Relaxed point defects in Hg4CdS5 (P3m1)

Each is one defect in a periodic cell, named by the atoms that it adds and removes. Nearby atoms may have rearranged, and its site needn't be the most stable one. Unless it was free, the lattice is the bulk crystal's, which may come from another functional.

One S vacancy (Cd18Hg72S89, charge +2), relaxed in r2SCAN+rVV10:
179
Lattice="12.496 0 0 6.248 10.8219 0 0 0 33.9456" pbc="T T T"
Hg 6.296 3.644 0.02
Hg 4.259 0.063 0.081
Hg 8.342 0.068 0.066
Hg 2.175 3.678 0.082
Hg 10.415 3.68 0.079
Hg 4.223 7.208 0.07
Hg 8.382 7.201 0.076
Hg 0.048 0.043 0.657
S 4.201 2.433 0.891
S 8.344 2.436 0.888
S 12.516 2.494 0.876
S 6.276 6.017 0.888
S 10.472 6.057 0.88
S 14.581 6.061 0.871
S 8.403 9.607 0.873
S 12.53 9.609 0.87
S 16.651 9.62 0.862
Cd 10.381 5.99 3.44
Cd 14.537 5.995 3.433
Cd 12.462 9.585 3.433
Cd 4.135 2.383 3.456
Cd 8.287 2.382 3.451
Cd 12.459 2.431 3.478
Cd 6.211 5.978 3.451
Cd 8.334 9.569 3.474
Cd 16.595 9.577 3.464
S 6.217 3.585 4.218
S 10.366 3.596 4.217
S 14.561 3.599 4.214
S 8.299 7.177 4.216
S 12.464 7.193 4.209
S 16.63 7.183 4.21
S 10.398 10.804 4.213
S 14.537 10.805 4.21
S 18.717 10.805 4.151
Hg 0.046 0.036 6.745
Hg 4.22 0.039 6.792
Hg 8.372 0.038 6.788
Hg 6.298 3.646 6.792
Hg 2.135 3.652 6.794
Hg 10.455 3.653 6.795
Hg 4.209 7.246 6.789
Hg 8.382 7.244 6.795
Hg 12.544 7.254 6.778
S 4.194 2.428 7.609
S 8.358 2.426 7.61
S 12.523 2.421 7.587
S 6.274 6.035 7.61
S 10.446 6.038 7.615
S 14.602 6.038 7.612
S 8.352 9.645 7.588
S 12.524 9.638 7.612
S 16.693 9.644 7.589
Cd 12.462 2.375 10.137
Cd 8.293 9.594 10.138
Cd 16.63 9.594 10.139
Cd 4.134 2.379 10.156
Cd 8.297 2.379 10.157
Cd 6.214 5.984 10.158
Cd 10.379 5.985 10.162
Cd 14.545 5.986 10.159
Cd 12.463 9.593 10.159
S 6.22 3.585 10.938
S 10.388 3.581 10.93
S 14.547 3.582 10.928
S 8.301 7.197 10.929
S 12.468 7.193 10.937
S 16.633 7.196 10.929
S 10.382 10.798 10.928
S 14.555 10.798 10.929
S 18.715 10.8 10.927
Hg 0.076 0.064 13.477
Hg 4.241 0.059 13.479
Hg 8.408 0.061 13.48
Hg 2.158 3.666 13.48
Hg 6.327 3.67 13.491
Hg 10.493 3.669 13.481
Hg 4.241 7.279 13.479
Hg 8.406 7.279 13.481
Hg 12.573 7.274 13.488
S 4.217 2.446 14.333
S 8.387 2.446 14.335
S 12.549 2.447 14.335
S 6.299 6.058 14.335
S 10.462 6.054 14.334
S 14.634 6.053 14.332
S 8.381 9.664 14.334
S 12.549 9.663 14.333
S 16.716 9.664 14.333
Hg 4.079 2.336 16.869
Hg 8.244 2.337 16.872
Hg 12.41 2.336 16.871
Hg 6.161 5.949 16.871
Hg 10.324 5.941 16.87
Hg 14.497 5.942 16.868
Hg 8.243 9.552 16.869
Hg 12.409 9.555 16.869
Hg 16.572 9.553 16.868
S 6.19 3.564 17.726
S 10.357 3.56 17.734
S 14.521 3.561 17.733
S 8.274 7.17 17.735
S 12.439 7.168 17.721
S 16.603 7.172 17.734
S 10.354 10.775 17.733
S 14.521 10.776 17.735
S 18.685 10.775 17.732
Hg 12.586 7.282 20.241
Hg 0.091 0.071 20.252
Hg 4.252 0.066 20.258
Hg 8.426 0.064 20.258
Hg 2.167 3.674 20.257
Hg 6.337 3.678 20.25
Hg 10.508 3.673 20.258
Hg 4.251 7.291 20.258
Hg 8.423 7.29 20.259
S 8.389 2.449 21.123
S 12.554 2.445 21.148
S 4.223 2.451 21.124
S 6.306 6.06 21.122
S 10.476 6.058 21.125
S 14.634 6.058 21.128
S 8.384 9.668 21.147
S 12.555 9.66 21.127
S 16.726 9.668 21.146
Hg 4.073 2.331 23.636
Hg 8.226 2.332 23.633
Hg 6.148 5.928 23.632
Hg 10.333 5.945 23.637
Hg 14.465 5.944 23.638
Hg 12.398 9.524 23.636
Hg 12.402 2.306 23.66
Hg 16.571 9.549 23.659
Hg 8.216 9.557 23.661
S 6.182 3.556 24.531
S 10.349 3.557 24.517
S 14.515 3.558 24.523
S 8.267 7.161 24.516
S 16.594 7.16 24.523
S 10.353 10.77 24.522
S 14.509 10.771 24.523
S 12.433 7.164 24.576
S 18.677 10.769 24.614
Hg 4.315 0.061 27.013
Hg 8.378 0.059 27.023
Hg 2.201 3.733 27.012
Hg 6.338 3.675 27.04
Hg 10.474 3.725 27.008
Hg 8.447 7.236 27.009
Hg 4.227 7.253 27.023
Hg 0.078 0.061 27.125
Hg 12.591 7.287 27.09
S 4.213 2.443 27.914
S 8.394 2.442 27.921
S 12.553 2.473 27.915
S 6.303 6.064 27.922
S 8.407 9.649 27.923
S 10.47 6.056 28.014
S 14.634 6.057 28.018
S 16.687 9.645 27.969
S 12.552 9.661 28.017
Hg 12.405 2.959 30.329
Hg 8.77 9.245 30.329
Hg 16.118 9.283 30.339
Hg 4.123 2.36 30.403
Hg 8.179 2.358 30.402
Hg 6.149 5.879 30.402
Hg 10.29 5.923 30.55
Hg 14.539 5.912 30.563
Hg 12.411 9.61 30.566
S 12.442 7.171 31.339
S 4.097 0.016 31.446
S 8.281 0.014 31.431
S 2.073 3.518 31.448
S 6.188 3.561 31.411
S 4.161 7.141 31.435
S 10.293 3.527 31.457
S 8.213 7.134 31.453
Hg 12.55 7.258 33.871

One Hg vacancy (Cd18Hg71S90, charge -2), relaxed in r2SCAN+rVV10:
179
Lattice="12.496 0 0 6.248 10.8219 0 0 0 33.9456" pbc="T T T"
S 4.193 2.426 0.857
S 8.358 2.425 0.856
S 12.523 2.426 0.86
S 6.276 6.034 0.858
S 10.44 6.033 0.857
S 14.605 6.033 0.857
S 8.358 9.64 0.858
S 12.523 9.64 0.857
S 16.687 9.64 0.858
Cd 4.129 2.375 3.402
Cd 8.293 2.375 3.4
Cd 12.458 2.377 3.405
Cd 6.212 5.983 3.402
Cd 10.375 5.984 3.401
Cd 14.542 5.984 3.401
Cd 8.294 9.589 3.403
Cd 12.458 9.591 3.402
Cd 16.621 9.589 3.403
S 6.217 3.582 4.202
S 10.38 3.584 4.201
S 14.549 3.584 4.202
S 8.299 7.19 4.206
S 12.464 7.191 4.202
S 16.63 7.19 4.203
S 10.382 10.797 4.205
S 14.546 10.797 4.204
S 18.711 10.795 4.199
Hg 0.048 0.032 6.772
Hg 4.215 0.037 6.778
Hg 8.378 0.036 6.777
Hg 2.137 3.648 6.776
Hg 6.299 3.644 6.775
Hg 10.456 3.649 6.775
Hg 4.211 7.255 6.776
Hg 8.382 7.252 6.78
Hg 12.543 7.255 6.773
S 4.194 2.426 7.619
S 8.357 2.424 7.62
S 12.523 2.426 7.599
S 6.274 6.033 7.613
S 10.442 6.034 7.622
S 14.604 6.036 7.618
S 8.357 9.641 7.62
S 12.523 9.641 7.625
S 16.687 9.642 7.621
Cd 4.136 2.377 10.187
Cd 8.303 2.378 10.189
Cd 12.465 2.38 10.162
Cd 6.219 5.988 10.177
Cd 10.388 5.988 10.191
Cd 14.544 5.991 10.186
Cd 8.302 9.601 10.189
Cd 12.466 9.596 10.194
Cd 16.629 9.602 10.19
S 6.224 3.589 10.949
S 14.552 3.588 10.943
S 8.305 7.195 10.95
S 16.638 7.196 10.947
S 10.392 3.586 10.957
S 12.471 7.197 10.972
S 10.389 10.802 10.971
S 14.552 10.802 10.973
S 18.719 10.806 10.962
Hg 4.219 7.28 13.546
Hg 8.419 7.285 13.55
Hg 4.198 0.067 13.588
Hg 8.426 0.072 13.587
Hg 12.567 0.225 13.559
Hg 6.318 3.647 13.551
Hg 10.63 3.574 13.555
Hg 14.476 3.562 13.554
Hg 12.56 7.226 13.59
S 4.187 2.474 14.341
S 14.643 6.009 14.341
S 12.539 9.652 14.328
S 8.393 2.468 14.357
S 10.443 6.012 14.35
S 6.296 6.053 14.353
S 8.339 9.662 14.359
S 16.737 9.66 14.352
S 12.538 2.441 14.658
Hg 3.963 2.412 16.934
Hg 10.314 5.75 16.944
Hg 14.515 5.803 16.932
Hg 6.172 5.953 16.934
Hg 12.398 9.543 16.9
Hg 8.409 2.432 16.978
Hg 8.057 9.628 16.962
Hg 16.751 9.661 16.971
S 12.43 0.31 17.594
S 10.644 3.378 17.601
S 14.312 3.438 17.66
S 6.203 3.531 17.71
S 12.438 7.14 17.693
S 8.319 7.192 17.699
S 16.586 7.208 17.706
S 10.333 10.779 17.698
S 14.523 10.775 17.694
Hg 0.086 0.107 20.06
Hg 2.187 3.683 20.092
Hg 10.541 3.651 20.06
Hg 4.247 0.077 20.215
Hg 8.419 0.067 20.214
Hg 6.345 3.656 20.247
Hg 4.233 7.3 20.243
Hg 8.449 7.295 20.241
Hg 12.582 7.265 20.212
S 4.211 2.459 21.134
S 8.42 2.454 21.125
S 12.573 2.457 21.13
S 10.474 6.007 21.12
S 14.637 6.036 21.134
S 6.307 6.061 21.116
S 8.353 9.687 21.116
S 12.545 9.653 21.127
S 16.741 9.687 21.127
Hg 4.06 2.337 23.646
Hg 8.243 2.332 23.633
Hg 12.392 2.326 23.6
Hg 6.158 5.943 23.633
Hg 10.319 5.918 23.633
Hg 14.489 5.922 23.646
Hg 12.399 9.544 23.643
Hg 8.218 9.558 23.628
Hg 16.573 9.552 23.637
S 6.189 3.561 24.545
S 8.277 7.172 24.539
S 12.434 7.16 24.544
S 16.602 7.168 24.548
S 10.348 10.772 24.547
S 14.515 10.772 24.549
S 10.355 3.549 24.563
S 14.509 3.551 24.566
S 18.679 10.781 24.564
Hg 0.09 0.073 27.079
Hg 4.253 0.07 27.066
Hg 8.417 0.07 27.068
Hg 2.178 3.677 27.079
Hg 6.34 3.678 27.063
Hg 10.502 3.675 27.077
Hg 4.257 7.284 27.068
Hg 8.419 7.281 27.06
Hg 12.585 7.283 27.062
S 4.227 2.447 27.972
S 8.385 2.448 27.974
S 12.555 2.452 27.978
S 6.305 6.056 27.97
S 10.469 6.058 27.968
S 14.635 6.06 27.971
S 8.388 9.66 27.969
S 12.55 9.661 27.967
S 16.716 9.664 27.969
Hg 4.073 2.333 30.504
Hg 8.237 2.334 30.506
Hg 12.406 2.333 30.505
Hg 6.158 5.942 30.502
Hg 10.321 5.941 30.497
Hg 14.489 5.942 30.501
Hg 12.405 9.547 30.499
Hg 16.572 9.546 30.499
Hg 8.239 9.551 30.499
S 6.186 3.561 31.387
S 10.352 3.561 31.386
S 14.519 3.561 31.388
S 8.271 7.168 31.385
S 12.435 7.166 31.385
S 16.601 7.166 31.387
S 10.354 10.773 31.387
S 14.519 10.772 31.385
S 18.684 10.773 31.389
Hg 0.054 0.042 33.933
Hg 4.219 0.042 33.931
Hg 8.385 0.04 33.927
Hg 2.136 3.648 33.931
Hg 10.469 3.65 33.929
Hg 6.304 3.65 33.931
Hg 4.219 7.256 33.932
Hg 8.386 7.257 33.928
Hg 12.55 7.257 33.927

One Hg vacancy (Cd18Hg71S90, charge -1, atomic moments summing to 0.7 μB), relaxed in r2SCAN+rVV10:
179
Lattice="12.496 0 0 6.248 10.8219 0 0 0 33.9456" pbc="T T T"
S 4.193 2.425 0.852
S 8.357 2.424 0.851
S 12.521 2.425 0.855
S 6.274 6.033 0.854
S 10.439 6.032 0.852
S 14.603 6.032 0.852
S 8.357 9.639 0.853
S 12.521 9.639 0.852
S 16.685 9.639 0.853
Cd 4.128 2.375 3.396
Cd 8.29 2.375 3.395
Cd 12.456 2.377 3.401
Cd 6.21 5.983 3.398
Cd 10.373 5.984 3.396
Cd 14.54 5.984 3.396
Cd 8.293 9.589 3.398
Cd 12.456 9.59 3.396
Cd 16.619 9.589 3.397
S 6.215 3.582 4.202
S 10.377 3.584 4.2
S 14.547 3.583 4.2
S 8.298 7.19 4.206
S 12.463 7.19 4.202
S 16.628 7.19 4.203
S 10.38 10.797 4.205
S 14.544 10.797 4.204
S 18.709 10.795 4.198
Hg 0.049 0.032 6.761
Hg 4.215 0.037 6.769
Hg 8.378 0.036 6.767
Hg 2.137 3.648 6.765
Hg 6.299 3.644 6.766
Hg 10.456 3.649 6.765
Hg 4.212 7.256 6.767
Hg 8.383 7.253 6.771
Hg 12.543 7.255 6.764
S 4.193 2.426 7.621
S 8.358 2.425 7.622
S 12.523 2.426 7.601
S 6.274 6.033 7.613
S 10.441 6.033 7.625
S 14.603 6.035 7.62
S 8.357 9.642 7.623
S 12.523 9.64 7.627
S 16.688 9.642 7.623
Cd 4.135 2.375 10.177
Cd 8.306 2.378 10.178
Cd 12.463 2.378 10.151
Cd 6.22 5.988 10.165
Cd 10.387 5.986 10.182
Cd 14.542 5.99 10.175
Cd 8.3 9.6 10.18
Cd 12.466 9.595 10.185
Cd 16.631 9.603 10.18
S 6.225 3.589 10.954
S 10.393 3.585 10.973
S 14.551 3.586 10.953
S 8.305 7.195 10.957
S 12.471 7.196 10.979
S 16.638 7.195 10.951
S 10.389 10.801 10.978
S 14.553 10.802 10.979
S 18.72 10.807 10.978
Hg 10.646 3.571 13.548
Hg 14.473 3.561 13.539
Hg 6.317 3.652 13.531
Hg 4.222 7.277 13.526
Hg 8.42 7.286 13.536
Hg 4.194 0.066 13.572
Hg 8.424 0.07 13.57
Hg 12.57 0.241 13.553
Hg 12.558 7.224 13.575
S 4.185 2.47 14.348
S 14.639 6.009 14.348
S 12.535 9.65 14.333
S 8.389 2.464 14.358
S 10.439 6.01 14.361
S 6.291 6.05 14.359
S 8.336 9.66 14.367
S 16.732 9.657 14.356
S 12.542 2.443 14.685
Hg 3.989 2.404 16.926
Hg 10.321 5.759 16.948
Hg 14.518 5.825 16.926
Hg 6.181 5.96 16.929
Hg 12.407 9.547 16.892
Hg 8.393 2.424 16.957
Hg 8.068 9.634 16.962
Hg 16.739 9.652 16.954
S 12.427 0.293 17.604
S 10.622 3.386 17.612
S 6.209 3.542 17.718
S 14.348 3.455 17.662
S 12.443 7.149 17.699
S 8.324 7.196 17.702
S 16.595 7.206 17.714
S 10.344 10.78 17.702
S 14.532 10.781 17.703
Hg 0.08 0.108 20.077
Hg 10.536 3.645 20.081
Hg 2.167 3.67 20.114
Hg 4.237 0.069 20.235
Hg 8.41 0.059 20.238
Hg 12.575 7.258 20.232
Hg 6.338 3.652 20.27
Hg 4.229 7.294 20.264
Hg 8.442 7.291 20.256
S 4.207 2.458 21.129
S 8.42 2.454 21.12
S 12.568 2.455 21.14
S 10.472 6.008 21.118
S 14.637 6.033 21.129
S 6.307 6.06 21.113
S 8.351 9.686 21.115
S 12.544 9.653 21.123
S 16.741 9.687 21.123
Hg 8.252 2.336 23.647
Hg 12.399 2.329 23.629
Hg 6.164 5.948 23.65
Hg 10.326 5.923 23.649
Hg 8.227 9.562 23.644
Hg 4.064 2.342 23.661
Hg 14.494 5.925 23.66
Hg 12.405 9.547 23.659
Hg 16.579 9.557 23.65
S 6.193 3.562 24.535
S 8.28 7.174 24.531
S 12.438 7.162 24.538
S 16.604 7.171 24.538
S 10.353 10.775 24.541
S 14.519 10.774 24.541
S 10.357 3.553 24.559
S 14.513 3.554 24.562
S 18.682 10.78 24.56
Hg 0.088 0.07 27.091
Hg 4.25 0.066 27.076
Hg 8.415 0.068 27.076
Hg 2.175 3.675 27.092
Hg 6.338 3.675 27.07
Hg 10.5 3.673 27.09
Hg 4.254 7.282 27.075
Hg 8.415 7.279 27.067
Hg 12.582 7.28 27.071
S 4.227 2.446 27.965
S 8.383 2.446 27.965
S 12.553 2.451 27.972
S 6.304 6.054 27.959
S 10.467 6.058 27.961
S 14.634 6.06 27.963
S 8.387 9.658 27.963
S 12.55 9.66 27.958
S 16.714 9.662 27.962
Hg 4.075 2.334 30.507
Hg 8.239 2.335 30.509
Hg 12.407 2.334 30.511
Hg 6.16 5.944 30.503
Hg 10.323 5.943 30.502
Hg 14.49 5.944 30.505
Hg 12.407 9.549 30.501
Hg 16.573 9.548 30.504
Hg 8.241 9.552 30.504
S 6.187 3.562 31.38
S 10.352 3.562 31.38
S 14.52 3.562 31.381
S 8.271 7.168 31.378
S 12.436 7.167 31.378
S 16.603 7.167 31.381
S 10.355 10.773 31.379
S 14.519 10.773 31.378
S 18.684 10.774 31.383
Hg 0.052 0.04 33.933
Hg 4.218 0.04 33.929
Hg 8.382 0.039 33.926
Hg 2.135 3.646 33.931
Hg 6.303 3.649 33.929
Hg 10.467 3.648 33.929
Hg 4.217 7.255 33.93
Hg 8.384 7.255 33.927
Hg 12.548 7.255 33.926

One Cd vacancy (Cd17Hg72S90, charge -2), relaxed in r2SCAN+rVV10:
179
Lattice="12.496 0 0 6.248 10.8219 0 0 0 33.9456" pbc="T T T"
Hg 0.048 0.031 0.023
Hg 4.213 0.038 0.028
Hg 8.378 0.036 0.025
Hg 2.137 3.648 0.024
Hg 6.299 3.642 0.025
Hg 10.457 3.649 0.02
Hg 4.21 7.257 0.028
Hg 8.383 7.256 0.025
Hg 12.544 7.254 0.024
S 12.52 2.424 0.845
S 4.19 2.424 0.871
S 8.356 2.423 0.869
S 6.273 6.032 0.854
S 10.438 6.031 0.869
S 14.602 6.032 0.869
S 8.354 9.639 0.873
S 12.52 9.639 0.871
S 16.685 9.641 0.873
Cd 4.124 2.376 3.439
Cd 8.301 2.375 3.437
Cd 12.459 2.379 3.406
Cd 6.214 5.986 3.417
Cd 10.382 5.982 3.437
Cd 14.538 5.982 3.437
Cd 8.293 9.598 3.441
Cd 12.459 9.593 3.439
Cd 16.624 9.6 3.442
S 6.218 3.588 4.19
S 10.388 3.583 4.213
S 14.542 3.582 4.207
S 8.299 7.191 4.194
S 12.466 7.193 4.215
S 16.633 7.191 4.191
S 10.384 10.799 4.216
S 14.544 10.799 4.217
S 18.712 10.806 4.214
Hg 8.399 0.049 6.826
Hg 4.181 0.056 6.827
Hg 12.544 0.218 6.807
Hg 14.452 3.543 6.818
Hg 6.299 3.636 6.783
Hg 10.621 3.556 6.809
Hg 12.542 7.215 6.824
Hg 4.201 7.258 6.785
Hg 8.395 7.26 6.787
S 4.174 2.461 7.58
S 8.373 2.45 7.586
S 6.276 6.037 7.602
S 10.427 6.001 7.584
S 14.623 5.998 7.581
S 8.323 9.646 7.583
S 12.517 9.637 7.581
S 16.715 9.642 7.586
S 12.519 2.423 7.917
Cd 12.455 9.585 10.134
Cd 4.048 2.439 10.151
Cd 8.388 2.432 10.162
Cd 10.378 5.866 10.155
Cd 14.556 5.873 10.15
Cd 6.222 5.991 10.161
Cd 16.719 9.646 10.163
Cd 8.192 9.655 10.154
S 12.456 0.208 10.767
S 10.575 3.462 10.773
S 14.375 3.477 10.804
S 6.224 3.567 10.912
S 8.332 7.212 10.9
S 12.472 7.172 10.893
S 16.616 7.204 10.907
S 10.373 10.809 10.893
S 14.55 10.8 10.897
Hg 0.092 0.14 13.213
Hg 2.162 3.675 13.228
Hg 10.549 3.654 13.214
Hg 4.228 0.077 13.428
Hg 8.427 0.076 13.432
Hg 8.446 7.303 13.442
Hg 12.575 7.254 13.428
Hg 6.335 3.646 13.459
Hg 4.221 7.304 13.452
S 4.193 2.469 14.322
S 8.424 2.466 14.32
S 12.565 2.465 14.314
S 10.469 6.007 14.314
S 14.636 6.022 14.323
S 6.306 6.064 14.308
S 8.343 9.696 14.312
S 12.545 9.658 14.309
S 16.751 9.694 14.317
Hg 4.059 2.339 16.831
Hg 8.239 2.332 16.825
Hg 12.391 2.32 16.779
Hg 6.157 5.944 16.824
Hg 10.32 5.917 16.824
Hg 14.485 5.92 16.833
Hg 12.398 9.543 16.826
Hg 8.219 9.558 16.821
Hg 16.568 9.551 16.82
S 10.357 3.548 17.75
S 6.187 3.562 17.735
S 8.277 7.172 17.73
S 12.435 7.162 17.735
S 16.599 7.168 17.734
S 10.35 10.775 17.735
S 14.513 10.772 17.739
S 14.504 3.549 17.751
S 18.676 10.78 17.752
Hg 8.423 7.284 20.249
Hg 0.092 0.076 20.263
Hg 4.256 0.071 20.253
Hg 8.422 0.07 20.256
Hg 2.175 3.679 20.26
Hg 6.341 3.681 20.253
Hg 10.507 3.676 20.26
Hg 4.255 7.287 20.251
Hg 12.585 7.282 20.252
S 8.387 2.45 21.156
S 4.227 2.45 21.157
S 12.556 2.453 21.167
S 6.306 6.06 21.153
S 10.47 6.057 21.158
S 14.637 6.06 21.157
S 8.39 9.663 21.156
S 12.553 9.663 21.153
S 16.719 9.665 21.157
Hg 4.076 2.335 23.685
Hg 8.241 2.335 23.684
Hg 12.408 2.335 23.693
Hg 6.16 5.944 23.683
Hg 10.322 5.942 23.688
Hg 14.492 5.942 23.685
Hg 16.571 9.549 23.686
Hg 8.242 9.55 23.684
Hg 12.407 9.55 23.683
S 6.19 3.563 24.574
S 10.354 3.562 24.577
S 14.523 3.562 24.579
S 8.272 7.17 24.576
S 12.439 7.169 24.572
S 16.604 7.168 24.576
S 10.356 10.776 24.576
S 14.52 10.776 24.575
S 18.686 10.774 24.577
Hg 0.083 0.065 27.119
Hg 4.248 0.064 27.118
Hg 8.411 0.064 27.117
Hg 2.168 3.671 27.122
Hg 6.331 3.672 27.115
Hg 10.493 3.671 27.12
Hg 4.249 7.278 27.12
Hg 8.412 7.278 27.119
Hg 12.579 7.28 27.112
S 4.219 2.445 27.994
S 8.381 2.445 27.994
S 12.548 2.447 27.992
S 6.3 6.053 27.996
S 10.466 6.054 27.991
S 14.63 6.055 27.991
S 8.383 9.661 27.992
S 12.548 9.66 27.993
S 16.714 9.661 27.991
Hg 4.078 2.337 30.549
Hg 8.245 2.339 30.55
Hg 12.413 2.339 30.546
Hg 10.329 5.947 30.545
Hg 14.496 5.949 30.546
Hg 8.246 9.556 30.545
Hg 12.412 9.552 30.547
Hg 16.578 9.552 30.545
Hg 6.165 5.947 30.552
S 6.189 3.562 31.402
S 10.356 3.563 31.397
S 14.522 3.565 31.4
S 8.276 7.172 31.402
S 12.439 7.169 31.402
S 16.605 7.17 31.404
S 10.357 10.776 31.404
S 14.523 10.776 31.402
S 18.687 10.777 31.4

One Cd vacancy (Cd17Hg72S90, charge -1, atomic moments summing to 0.7 μB), relaxed in r2SCAN+rVV10:
179
Lattice="12.496 0 0 6.248 10.8219 0 0 0 33.9456" pbc="T T T"
Hg 0.048 0.031 0.012
Hg 4.213 0.038 0.019
Hg 8.378 0.036 0.016
Hg 2.136 3.647 0.012
Hg 6.298 3.64 0.016
Hg 10.456 3.65 0.009
Hg 4.208 7.258 0.019
Hg 8.385 7.257 0.016
Hg 12.543 7.254 0.015
S 12.518 2.424 0.846
S 4.188 2.424 0.871
S 8.356 2.423 0.871
S 6.272 6.032 0.851
S 10.438 6.03 0.871
S 14.6 6.031 0.87
S 8.353 9.64 0.874
S 12.519 9.638 0.871
S 16.685 9.641 0.875
Cd 4.122 2.372 3.427
Cd 8.302 2.374 3.428
Cd 12.454 2.375 3.395
Cd 6.213 5.985 3.401
Cd 10.38 5.979 3.428
Cd 14.534 5.981 3.426
Cd 8.29 9.598 3.431
Cd 12.457 9.592 3.427
Cd 16.624 9.6 3.432
S 6.216 3.586 4.192
S 10.387 3.581 4.225
S 14.539 3.58 4.212
S 8.297 7.19 4.197
S 12.464 7.193 4.219
S 16.631 7.189 4.193
S 10.382 10.797 4.221
S 14.544 10.798 4.221
S 18.711 10.806 4.227
Hg 8.401 0.049 6.811
Hg 4.181 0.052 6.813
Hg 12.548 0.232 6.803
Hg 14.455 3.548 6.798
Hg 6.299 3.642 6.765
Hg 10.636 3.553 6.803
Hg 12.54 7.218 6.809
Hg 4.208 7.258 6.765
Hg 8.396 7.262 6.772
S 4.171 2.457 7.586
S 8.372 2.45 7.589
S 6.274 6.035 7.607
S 10.426 5.999 7.589
S 14.62 5.999 7.585
S 8.321 9.646 7.589
S 12.518 9.638 7.587
S 16.715 9.642 7.59
S 12.526 2.428 7.942
Cd 4.062 2.421 10.148
Cd 14.548 5.893 10.147
Cd 12.459 9.586 10.136
Cd 8.383 2.424 10.155
Cd 10.377 5.872 10.155
Cd 6.224 5.992 10.162
Cd 16.719 9.645 10.158
Cd 8.193 9.65 10.156
S 12.459 0.205 10.779
S 10.567 3.467 10.787
S 14.399 3.491 10.813
S 6.226 3.568 10.916
S 8.331 7.21 10.906
S 12.469 7.174 10.901
S 16.619 7.205 10.911
S 10.373 10.803 10.9
S 14.557 10.801 10.902
Hg 0.081 0.13 13.229
Hg 10.539 3.648 13.234
Hg 2.145 3.663 13.251
Hg 4.223 0.071 13.44
Hg 8.416 0.068 13.441
Hg 12.57 7.251 13.441
Hg 6.332 3.649 13.467
Hg 4.221 7.299 13.459
Hg 8.442 7.301 13.451
S 4.191 2.467 14.319
S 8.42 2.463 14.317
S 12.56 2.46 14.323
S 10.467 6.007 14.316
S 14.635 6.02 14.32
S 6.304 6.063 14.309
S 8.341 9.695 14.314
S 12.544 9.657 14.312
S 16.747 9.692 14.314
Hg 4.066 2.344 16.844
Hg 8.25 2.339 16.84
Hg 12.401 2.328 16.806
Hg 6.165 5.95 16.84
Hg 10.328 5.924 16.84
Hg 14.493 5.925 16.846
Hg 12.404 9.548 16.844
Hg 8.228 9.562 16.836
Hg 16.578 9.559 16.835
S 6.19 3.563 17.727
S 10.36 3.552 17.748
S 8.28 7.174 17.726
S 12.439 7.164 17.731
S 16.602 7.172 17.727
S 10.353 10.778 17.731
S 14.518 10.776 17.731
S 18.68 10.783 17.749
S 14.511 3.553 17.75
Hg 0.088 0.073 20.277
Hg 4.251 0.068 20.264
Hg 8.419 0.067 20.264
Hg 2.171 3.675 20.277
Hg 6.336 3.677 20.262
Hg 10.503 3.674 20.275
Hg 4.25 7.285 20.259
Hg 8.418 7.281 20.26
Hg 12.581 7.279 20.263
S 8.385 2.448 21.149
S 6.302 6.058 21.144
S 8.388 9.662 21.15
S 12.552 9.662 21.145
S 4.225 2.448 21.15
S 12.554 2.451 21.162
S 10.468 6.057 21.152
S 14.636 6.06 21.151
S 16.717 9.663 21.151
Hg 4.079 2.337 23.691
Hg 8.244 2.338 23.689
Hg 12.411 2.338 23.702
Hg 6.162 5.946 23.685
Hg 10.325 5.945 23.693
Hg 14.495 5.945 23.691
Hg 8.245 9.552 23.69
Hg 12.411 9.553 23.686
Hg 16.574 9.551 23.691
S 6.192 3.565 24.567
S 10.356 3.563 24.57
S 14.525 3.564 24.572
S 8.273 7.17 24.569
S 12.44 7.171 24.564
S 16.607 7.169 24.569
S 10.359 10.777 24.568
S 14.522 10.777 24.568
S 18.688 10.775 24.57
Hg 0.081 0.063 27.119
Hg 4.247 0.063 27.117
Hg 8.409 0.062 27.116
Hg 2.166 3.669 27.122
Hg 6.33 3.672 27.114
Hg 10.491 3.669 27.12
Hg 4.248 7.276 27.119
Hg 8.409 7.276 27.119
Hg 12.577 7.279 27.111
S 4.218 2.444 27.988
S 8.38 2.444 27.989
S 12.547 2.446 27.987
S 6.299 6.052 27.992
S 10.465 6.053 27.985
S 14.629 6.054 27.986
S 8.382 9.659 27.986
S 12.547 9.658 27.989
S 16.712 9.66 27.986
Hg 4.08 2.337 30.544
Hg 8.244 2.339 30.545
Hg 12.413 2.34 30.542
Hg 6.165 5.948 30.549
Hg 10.329 5.949 30.539
Hg 14.496 5.95 30.541
Hg 8.247 9.556 30.54
Hg 12.413 9.553 30.544
Hg 16.577 9.552 30.54
S 6.19 3.562 31.401
S 10.356 3.565 31.394
S 14.523 3.565 31.397
S 8.277 7.173 31.401
S 12.439 7.169 31.401
S 16.605 7.171 31.402
S 10.357 10.777 31.403
S 14.523 10.777 31.401
S 18.687 10.777 31.396
